Relaxed surfaces of MgSnO3 (R3c)

Miller indices refer to the conventional cell with roughly a = 5.2 Å, c = 14.0 Å. A slab's termination, or an adsorbate's site, needn't be the most stable one. Unless it was free, the lattice is the bulk crystal's, which may come from another functional.

A (11-20) slab (8 Mg, 24 O and 8 Sn atoms), relaxed in r2SCAN+rVV10:
40
Lattice="5.5566 0 0 0.6388 7.6022 0 0 0 24.2463" pbc="T T F"
O 1.206 0.829 7.158
O 5.159 3.517 7.505
O 3.752 5.777 7.451
Mg 3.212 3.905 8.128
Mg 3.278 7.568 8.111
Sn 5.427 1.665 8.234
Sn 5.493 5.414 8.31
O 3.377 1.96 8.85
O 5.456 7.338 8.966
O 1.639 4.707 9.16
O 4.409 4.621 9.89
O 0.626 2 10.074
O 2.698 7.31 10.058
Mg 0.076 0.063 10.825
Sn 2.579 1.623 10.75
Sn 2.829 5.442 10.818
Mg 0.399 3.81 10.88
O 2.399 3.5 11.532
O 0.905 5.786 11.603
O 4.112 0.891 11.843
O 1.333 0.891 12.404
O 3.684 5.786 12.643
O 5.177 3.5 12.715
Mg 2.854 0.063 13.421
Mg 3.177 3.81 13.366
Sn 5.607 5.442 13.429
Sn 5.357 1.623 13.496
O 3.405 2 14.172
O 5.477 7.31 14.188
O 1.63 4.621 14.357
O 4.417 4.707 15.086
O 2.678 7.338 15.28
O 0.598 1.96 15.397
Sn 2.715 5.414 15.937
Sn 2.648 1.665 16.013
Mg 0.433 3.905 16.118
Mg 6.056 7.568 16.135
O 2.381 3.517 16.741
O 0.974 5.777 16.796
O 3.984 0.829 17.088

A (11-23) slab (10 Mg, 30 O and 10 Sn atoms), relaxed in r2SCAN+rVV10 with the first 14 atoms held:
50
Lattice="5.5566 0 0 2.4589 8.7139 0 0 0 25.4304" pbc="T T F"
O 2.384 2.485 10.793
Mg 5.935 3.029 11.43
Sn 2.517 8.697 11.721
O 3.684 0.55 12.394
O 4.406 3.604 12.634
Mg 3.156 5.381 12.57
O 5.162 6.218 12.603
O 0.905 1.456 12.833
Sn 2.837 2.335 12.861
O 1.628 4.08 12.865
O 2.384 7.189 13.073
Mg 5.935 7.733 13.71
Sn 5.615 4.687 14.001
O 3.684 5.254 14.674
Sn 4.855 8.173 7.317
O 2.954 8.624 7.795
O 1.218 2.884 7.997
Mg 5.693 4.7 8.084
O 1.963 5.48 8.09
O 4.173 3.421 8.225
O 3.433 0.764 8.353
Sn 5.255 1.699 8.4
O 4.782 6.498 8.425
Mg 2.736 6.953 9.121
Sn 2.531 3.927 9.293
O 6.121 4.548 10.127
Mg 3.14 0.661 10.37
O 5.14 1.516 10.376
O 6.827 7.604 10.361
O 3.374 5.425 10.512
O 4.056 8.077 10.53
Sn 5.267 6.314 10.594
Mg 0.761 1.339 14.818
O 2.705 2.236 14.923
O 4.419 8.333 14.935
O 4.76 0.096 15.091
O 6.47 6.154 15.093
Sn 2.842 7.041 15.123
O 5.512 3.117 15.252
Mg 3.388 3.889 16.202
Sn 3.264 0.718 16.303
O 1.272 1.25 17.111
O 2.642 6.905 17.102
Mg 6.349 6.118 17.165
Sn 5.879 3.04 17.252
O 4.078 2.173 17.42
O 1.832 4.282 17.387
O 4.855 4.788 17.42
O 5.578 7.924 17.632
Mg 3.717 8.184 17.91

A (11-20) slab (12 Mg, 36 O and 12 Sn atoms), relaxed in r2SCAN+rVV10 with the first 22 atoms held:
60
Lattice="5.5566 0 0 0.6388 7.6022 0 0 0 29.4738" pbc="T T F"
O 4.086 0.871 11.859
O 1.308 0.871 12.387
O 3.684 5.788 12.626
O 5.162 3.503 12.662
Mg 2.837 0.038 13.43
Sn 5.295 1.628 13.43
Mg 3.156 3.839 13.43
Sn 5.615 5.429 13.43
O 3.364 1.987 14.234
O 5.481 7.305 14.198
O 1.628 4.672 14.473
O 4.406 4.672 15.001
O 0.586 1.987 15.24
O 2.703 7.305 15.276
Mg 0.059 0.038 16.044
Sn 2.517 1.628 16.044
Mg 0.378 3.839 16.044
Sn 2.837 5.429 16.044
O 2.384 3.503 16.811
O 0.905 5.788 16.847
O 4.086 0.871 17.086
O 1.308 0.871 17.615
O 1.193 0.827 7.163
O 3.734 5.773 7.444
O 5.138 3.508 7.497
Mg 3.195 3.897 8.134
Mg 3.266 7.565 8.118
Sn 5.409 1.661 8.234
Sn 5.477 5.407 8.297
O 3.36 1.955 8.864
O 5.439 7.33 8.963
O 1.618 4.696 9.165
O 4.393 4.614 9.874
O 0.603 1.994 10.076
O 2.685 7.301 10.056
Mg 0.063 0.045 10.819
Sn 2.548 1.618 10.765
Sn 2.826 5.432 10.822
Mg 0.393 3.819 10.856
O 2.387 3.495 11.559
O 0.902 5.777 11.608
O 5.165 3.495 17.915
O 3.681 5.777 17.866
Mg 3.171 3.819 18.618
Mg 2.842 0.045 18.655
Sn 5.326 1.618 18.708
Sn 5.604 5.432 18.652
O 3.381 1.994 19.398
O 5.464 7.301 19.418
O 1.614 4.614 19.599
O 4.396 4.696 20.309
O 2.661 7.33 20.511
O 0.581 1.955 20.609
Sn 2.631 1.661 21.239
Sn 2.698 5.407 21.177
Mg 0.417 3.897 21.34
Mg 6.044 7.565 21.356
O 2.36 3.508 21.977
O 0.955 5.773 22.03
O 3.971 0.827 22.311
